Trigonal Sr4S3 from first principles

The starting structure is a guess, made by putting other elements into a known structure and scaling its cell.

Method
Structure relaxed by r2SCAN in our DFT code. Also run on that structure: the hybrid HSE06 (our DFT code). Relaxed separately: PBEsol (our DFT code).

Computing times, on virtual CPUs of a shared AMD EPYC server
Method | k-points | One run
r2SCAN (our DFT code) | 10×10×10 | 1.8 min on 1 CPU
r2SCAN (VASP) | 10×10×10 | not given
PBEsol (our DFT code) | 10×10×10 | 72 s on 1 CPU
r2SCAN+SOC (our DFT code) | 10×10×10 | 66 s on 4 CPUs
MS0 (VASP) | 10×10×10 | not given
HSE06 (our DFT code) | 10×10×10 | 45 s on 16 CPUs
One run is the wall time to compute the 7-atom cell from scratch, at fixed geometry with those k-points, plus any analysis of its bands, orbitals and charges, which differs between methods.

The formation energy's elemental references include the S8 molecule. HSE06 tends to make a metal's bands too wide and its moments too large, so a GGA is often nearer to measurement. The density of states is a broadened average over interpolated bands, and can be 20% or more from the value at the Fermi level itself.

Properties
Property | Method and value
Formation energy (eV/atom) | r2SCAN gives −2.091, PBEsol gives −1.857
Volume per atom (Å³) | r2SCAN gives 31.64, PBEsol gives 30.38
Bulk modulus (GPa) | PBEsol gives 38
Density of states at E_F (states/eV per atom) | r2SCAN gives 0.23, HSE06 gives 0.16, PBEsol gives 0.32
Shear modulus (GPa) | PBEsol gives 20
Debye temperature from elasticity (K) | PBEsol gives 253

It has no band gap in r2SCAN, and the states at the Fermi level are mainly Sr d. It has none in HSE06 either.

Stability
At 0 K, PBEsol finds no imaginary vibration at the zone centre.

Structure
The crystal is trigonal (R-3m). Its primitive cell in JSON:
{"lattice_angstrom": [[-2.1323, 3.6932, 0.0], [2.1323, 3.6932, 0.0], [-2.1323, -1.2311, -14.0601]], "species": ["S", "S", "S", "Sr", "Sr", "Sr", "Sr"], "fractional": [[0.0, 0.0, 0.0], [0.2503, 0.4994, 0.2491], [0.7497, 0.5006, 0.7509], [0.1242, 0.7517, 0.6275], [0.8758, 0.2483, 0.3725], [0.3745, 0.251, 0.8766], [0.6255, 0.749, 0.1234]]}